Tetragonal Rb2InAuH6 from first principles

This crystal was derived from Rb2AgAuH6 (I4/mmm; itself a constructed crystal) by replacing Ag by In.

How was it computed?
VASP relaxed the cell in PBEsol, with PBE PAW potentials (H, Rb_sv, In_d, Au), a 520 eV cutoff, Gaussian smearing of 0.1 eV. That geometry also served for the hybrid HSE06 (VASP). A copy was also relaxed with the machine-learned potential PET-MAD-S 1.6 and r2SCAN (GPAW).

Computing times, on virtual CPUs of a shared Intel Xeon server
Method | k-points | One run
PBEsol (VASP) | 7×7×7 | not given
r2SCAN (GPAW) | 7×7×7 | 3.7 min on 4 CPUs
TASK (VASP) | 7×7×7 | not given
HSE06 (VASP) | 6×6×6 | not given
PET-MAD-S 1.6 | n/a | under 1 s on 1 CPU
One run is the wall time to compute the 10-atom cell from scratch, at fixed geometry with those k-points, plus any analysis of its bands, orbitals and charges, which differs between methods. HSE06 (VASP) takes its exact exchange from every second k-point along each axis.

A machine-learned potential finds that this structure, once disturbed, distorts and gains at least 88 meV per atom. PBEsol: This metal's shear constants change too much with the k-mesh or smearing to give. HSE06 tends to make a metal's bands too wide and its moments too large, so a GGA is often nearer to measurement. The density of states is a broadened average over interpolated bands, and can be 20% or more from the value at the Fermi level itself.

Where are the atoms?
The crystal is tetragonal (I4/mmm). Its primitive cell in extended XYZ format, in Å:
10
Lattice="-2.8179 2.8179 4.4341 2.8179 -2.8179 4.4341 2.8179 2.8179 -4.4341" pbc="T T T"
H 0 0 1.999
H 0 0 6.87
H 1.547 1.547 0
H 1.271 1.271 4.434
H 1.271 -1.271 4.434
H -1.271 1.271 4.434
Rb 0 2.818 2.217
Rb 2.818 0 2.217
In 0 0 0
Au 0 0 4.434

What does the calculation predict?
Method | Formation energy (eV/atom) | Volume per atom (Å³) | Bulk modulus (GPa) | Density of states at E_F (states/eV per atom)
PBEsol | −0.076 | 14.08 | 24 | 0.14
HSE06 | n/a | n/a | n/a | 0.07
PET-MAD-S 1.6 | −0.092 | 14.89 | 31 | n/a
r2SCAN | −0.084 | 14.86 | n/a | 0.09

It has no band gap in PBEsol. It has none in HSE06 either.

What is known of its stability?
At 0 K, PET-MAD-S 1.6 finds it unstable, with imaginary vibration in a supercell of 80 atoms (down to 198i cm⁻¹).